Relaxed surfaces of AsP3Ac4 (Pm-3m)

Miller indices refer to the conventional cell with roughly a = 6.3 Å. A slab's termination, or an adsorbate's site, needn't be the most stable one. Unless it was free, the lattice is the bulk crystal's, which may come from another functional.

A (100) slab (8 Ac, 2 As and 6 P atoms), relaxed in r2SCAN+rVV10 with the first 8 atoms held:
16
Lattice="6.3229 0 0 0 6.3229 0 0 0 25.2843" pbc="T T F"
Ac 0 0 11.061
P 3.161 0 11.061
P 0 3.161 11.061
Ac 3.161 3.161 11.061
As 0 0 14.223
Ac 3.161 0 14.223
Ac 0 3.161 14.223
P 3.161 3.161 14.223
As 0 0 7.893
Ac 3.161 0 7.997
Ac 0 3.161 7.997
P 3.161 3.161 8.013
Ac 0 0 17.343
P 3.161 0 17.303
P 0 3.161 17.303
Ac 3.161 3.161 17.266

A (110) slab (12 Ac, 3 As and 9 P atoms), relaxed in r2SCAN+rVV10:
24
Lattice="6.3229 0 0 0 8.9419 0 0 0 29.2128" pbc="T T F"
Ac 0 6.793 8.118
P 3.161 6.753 8.123
As 0 4.51 10.093
Ac 3.161 4.592 10.172
P 0 8.828 10.221
Ac 3.161 8.836 10.233
Ac 0 2.231 12.27
P 3.161 2.244 12.326
Ac 0 6.672 12.429
P 3.161 6.692 12.406
As 0 0.031 14.606
Ac 3.161 0.033 14.606
P 0 4.404 14.606
Ac 3.161 4.421 14.606
Ac 0 6.672 16.784
P 3.161 6.692 16.807
Ac 0 2.231 16.942
P 3.161 2.244 16.887
Ac 3.161 4.592 19.04
P 0 8.828 18.992
Ac 3.161 8.836 18.98
As 0 4.51 19.12
Ac 0 6.793 21.095
P 3.161 6.753 21.09

A (310) slab (24 Ac, 6 As and 18 P atoms), relaxed in r2SCAN+rVV10 with the first 16 atoms held:
48
Lattice="6.3229 0 0 0 19.9947 0 0 0 26.7971" pbc="T T F"
As 0 7.998 11.899
Ac 3.161 7.998 11.899
P 0 17.995 11.899
Ac 3.161 17.995 11.899
Ac 0 4.999 12.899
P 3.161 4.999 12.899
Ac 0 14.996 12.899
P 3.161 14.996 12.899
As 0 1.999 13.898
Ac 3.161 1.999 13.898
P 0 11.997 13.898
Ac 3.161 11.997 13.898
Ac 0 8.998 14.898
P 3.161 8.998 14.898
Ac 0 18.995 14.898
P 3.161 18.995 14.898
As 0 19.849 7.88
P 0 9.739 8.005
Ac 3.161 9.733 8.016
Ac 3.161 19.762 7.987
Ac 0 6.924 8.946
P 3.161 6.953 8.97
Ac 0 16.995 8.992
P 3.161 16.989 8.977
As 0 14.044 9.945
P 0 4.055 10.042
Ac 3.161 4.071 10.041
Ac 3.161 14.085 10.025
Ac 0 1.038 10.746
P 3.161 0.998 10.744
Ac 0 11.007 10.739
P 3.161 10.995 10.741
P 0 5.996 16.049
Ac 3.161 5.972 16.029
As 0 16.001 16.059
Ac 3.161 15.965 16.069
Ac 0 2.943 16.818
P 3.161 2.946 16.765
Ac 0 12.909 16.768
P 3.161 12.926 16.76
P 0 0.048 17.832
Ac 3.161 0.045 17.774
Ac 3.161 10.011 17.805
As 0 10.029 17.926
Ac 0 7.168 18.807
P 3.161 7.188 18.785
P 3.161 17.244 18.81
Ac 0 17.3 18.85

A (210) slab (16 Ac, 4 As and 12 P atoms), relaxed in r2SCAN+rVV10 with the first 16 atoms held:
32
Lattice="6.3229 0 0 0 14.1384 0 0 0 25.6969" pbc="T T F"
Ac 0 1.414 10.728
P 3.161 1.414 10.728
As 0 8.483 10.728
Ac 3.161 8.483 10.728
Ac 0 5.655 12.142
P 3.161 5.655 12.142
P 0 12.725 12.142
Ac 3.161 12.725 12.142
As 0 2.828 13.555
Ac 3.161 2.828 13.555
Ac 0 9.897 13.555
P 3.161 9.897 13.555
Ac 0 0 14.969
P 3.161 0 14.969
P 0 7.069 14.969
Ac 3.161 7.069 14.969
As 0 14.079 7.974
Ac 0 6.861 8.067
P 3.161 6.943 8.101
Ac 3.161 13.993 8.094
P 0 4.304 9.418
Ac 3.161 4.308 9.441
Ac 0 11.4 9.418
P 3.161 11.396 9.413
Ac 0 4.188 16.323
P 3.161 4.171 16.289
Ac 3.161 11.218 16.281
As 0 11.267 16.376
P 0 1.537 17.591
Ac 3.161 1.562 17.57
Ac 0 8.566 17.607
P 3.161 8.566 17.6
